Relaxed structures from a DFT study of these cases:
- Fe (Im-3m)
- pseudomorphic Fe on W(110)

They can include metastable forms and reference structures, such as a clean host or a free molecule. Learned potentials proposed many of the starting structures, and made any amorphous part.

Whole layers (FeW8, net moment 2.7 μB), relaxed in r2SCAN+rVV10 with the first 2 atoms held:
9
Lattice="2.738 0 0 1.8254 2.5814 0 0 0 37.6" pbc="T T F"
W 0 0 2
W 0.913 1.291 4.236
W 2.737 0 6.476
W 3.649 1.291 8.71
W 2.735 0.001 10.953
W 3.647 1.291 13.186
W 4.558 2.581 15.418
W 3.645 1.291 17.652
Fe 2.729 0 19.624

Whole layers (FeW8, net moment 2.2 μB), relaxed in PBEsol with the first 2 atoms held:
9
Lattice="2.7319 0 0 1.8212 2.5756 0 0 0 37.5154" pbc="T T F"
W 0 0 1.996
W 0.911 1.288 4.226
W 1.822 2.575 6.458
W 0.913 1.286 8.685
W 1.824 2.574 10.921
W 0.914 1.285 13.147
W 1.825 2.572 15.373
W 0.916 1.286 17.615
Fe 1.828 2.573 19.503

Whole layers (FeW8, net moment 2.3 μB), relaxed in rev-vdW-DF2 with the first 2 atoms held:
9
Lattice="2.747 0 0 1.8314 2.5899 0 0 0 37.7237" pbc="T T F"
W 0 0 2.007
W 0.916 1.295 4.249
W 2.745 0.001 6.494
W 3.658 1.296 8.735
W 2.741 0.002 10.984
W 3.655 1.298 13.223
W 2.738 0.003 15.463
W 3.653 1.299 17.715
Fe 2.737 0.004 19.631

Whole layers (FeW8, net moment 2.4 μB), relaxed in RPBE with the first 2 atoms held:
9
Lattice="2.7691 0 0 1.8461 2.6108 0 0 0 38.0271" pbc="T T F"
W 0 0 2.023
W 0.923 1.305 4.284
W 0.001 0 6.548
W 0.926 1.305 8.806
W 0.004 0 11.073
W 0.928 1.305 13.33
W 1.852 2.61 15.586
W 0.93 1.305 17.852
Fe 1.854 2.61 19.817

Whole layers (Fe2W8, net moment 5.4 μB), relaxed in r2SCAN+rVV10 with the first 2 atoms held:
10
Lattice="2.738 0 0 1.8254 2.5814 0 0 0 37.6" pbc="T T F"
W 0 0 2
W 0.913 1.291 4.236
W 1.825 2.58 6.475
W 0.911 1.289 8.709
W 1.824 2.579 10.95
W 0.911 1.288 13.183
W 1.824 2.579 15.418
W 0.912 1.289 17.641
Fe 1.827 2.577 19.673
Fe 0.917 1.285 21.425

Whole layers (Fe2W8, net moment 4.9 μB), relaxed in PBEsol with the first 2 atoms held:
10
Lattice="2.7319 0 0 1.8212 2.5756 0 0 0 37.5154" pbc="T T F"
W 0 0 1.995
W 0.911 1.288 4.226
W 4.552 2.575 6.459
W 3.641 1.287 8.688
W 4.551 2.574 10.924
W 3.639 1.286 13.153
W 4.55 2.574 15.386
W 3.638 1.286 17.61
Fe 4.548 2.574 19.584
Fe 3.637 1.286 21.269

Whole layers (Fe2W8, net moment 4.9 μB), relaxed in rev-vdW-DF2 with the first 2 atoms held:
10
Lattice="2.747 0 0 1.8314 2.5899 0 0 0 37.7237" pbc="T T F"
W 0 0 2.007
W 0.916 1.295 4.249
W 4.577 2.589 6.495
W 3.661 1.294 8.735
W 4.575 2.588 10.984
W 3.659 1.293 13.226
W 4.574 2.587 15.47
W 3.657 1.292 17.707
Fe 4.572 2.588 19.701
Fe 3.657 1.293 21.414

Whole layers (Fe2W8, net moment 5.1 μB), relaxed in RPBE with the first 2 atoms held:
10
Lattice="2.7691 0 0 1.8461 2.6108 0 0 0 38.0271" pbc="T T F"
W 0 0 2.023
W 0.923 1.305 4.284
W 2.769 0 6.548
W 3.691 1.306 8.806
W 2.768 0.001 11.072
W 3.69 1.307 13.331
W 2.767 0.002 15.592
W 3.69 1.307 17.844
Fe 2.766 0.003 19.884
Fe 3.689 1.308 21.659

Whole layers (Fe3W8, net moment 8.3 μB), relaxed in r2SCAN+rVV10 with the first 2 atoms held:
11
Lattice="2.738 0 0 1.8254 2.5814 0 0 0 37.6" pbc="T T F"
W 0 0 2
W 0.913 1.291 4.236
W 2.737 0.002 6.476
W 3.65 1.294 8.709
W 2.736 0.004 10.949
W 3.649 1.296 13.182
W 2.736 0.006 15.417
W 3.649 1.296 17.64
Fe 2.738 0.003 19.668
Fe 3.65 1.293 21.523
Fe 2.735 0.004 23.285

Whole layers (Fe3W8, net moment 7.4 μB), relaxed in PBEsol with the first 2 atoms held:
11
Lattice="2.7319 0 0 1.8212 2.5756 0 0 0 37.5154" pbc="T T F"
W 0 0 1.995
W 0.911 1.288 4.226
W 0 0 6.459
W 3.642 1.288 8.687
W 2.731 0.001 10.922
W 3.642 1.289 13.15
W 2.731 0.001 15.382
W 3.641 1.289 17.606
Fe 2.731 0.001 19.564
Fe 3.642 1.288 21.363
Fe 2.732 0 23.075

Whole layers (Fe3W8, net moment 7.5 μB), relaxed in rev-vdW-DF2 with the first 2 atoms held:
11
Lattice="2.747 0 0 1.8314 2.5899 0 0 0 37.7237" pbc="T T F"
W 0 0 2.007
W 0.916 1.295 4.249
W 2.747 0 6.495
W 3.662 1.296 8.736
W 2.746 0.001 10.983
W 3.661 1.296 13.224
W 2.745 0.001 15.468
W 3.661 1.296 17.704
Fe 2.745 0.001 19.683
Fe 3.661 1.296 21.508
Fe 2.745 0.001 23.247

Whole layers (Fe3W8, net moment 7.8 μB), relaxed in RPBE with the first 2 atoms held:
11
Lattice="2.7691 0 0 1.8461 2.6108 0 0 0 38.0271" pbc="T T F"
W 0 0 2.023
W 0.923 1.305 4.284
W 1.845 2.61 6.548
W 3.691 1.304 8.806
W 4.613 2.609 11.072
W 3.69 1.303 13.33
W 4.612 2.608 15.591
W 3.689 1.302 17.844
Fe 4.611 2.607 19.868
Fe 3.688 1.302 21.759
Fe 4.61 2.608 23.553

Whole layers (FeW8, net moment 2.4 μB), relaxed in r2SCAN+rVV10 with the first 2 atoms held:
9
Lattice="2.738 0 0 1.8254 2.5814 0 0 0 37.6" pbc="T T F"
W 0 0 2
W 0.913 1.291 4.236
W 2.738 0.001 6.475
W 3.651 1.292 8.71
W 2.739 0.002 10.949
W 3.652 1.293 13.182
W 2.739 0.003 15.401
Fe 3.652 1.294 17.467
W 2.739 0.004 19.455

Whole layers (FeW8, net moment 1.9 μB), relaxed in PBEsol with the first 2 atoms held:
9
Lattice="2.7319 0 0 1.8212 2.5756 0 0 0 37.5154" pbc="T T F"
W 0 0 1.996
W 0.911 1.288 4.226
W 2.731 0 6.457
W 3.641 1.288 8.686
W 2.73 0.001 10.919
W 3.64 1.289 13.147
W 2.729 0.001 15.366
Fe 3.64 1.289 17.379
W 2.729 0.001 19.295

Whole layers (FeW8, net moment 1.9 μB), relaxed in rev-vdW-DF2 with the first 2 atoms held:
9
Lattice="2.747 0 0 1.8314 2.5899 0 0 0 37.7237" pbc="T T F"
W 0 0 2.007
W 0.916 1.295 4.249
W 2.747 0 6.494
W 3.663 1.295 8.736
W 2.747 0.001 10.982
W 3.663 1.296 13.223
W 2.747 0.001 15.453
Fe 0.917 1.295 17.487
W 1.833 2.589 19.426

Whole layers (FeW8, net moment 2.1 μB), relaxed in RPBE with the first 2 atoms held:
9
Lattice="2.7691 0 0 1.8461 2.6108 0 0 0 38.0271" pbc="T T F"
W 0 0 2.023
W 0.923 1.305 4.284
W 0.002 0.001 6.547
W 0.926 1.307 8.806
W 0.005 0.002 11.07
W 0.929 1.308 13.329
W 0.007 0.003 15.574
Fe 0.93 1.309 17.658
W 0.009 0.004 19.645
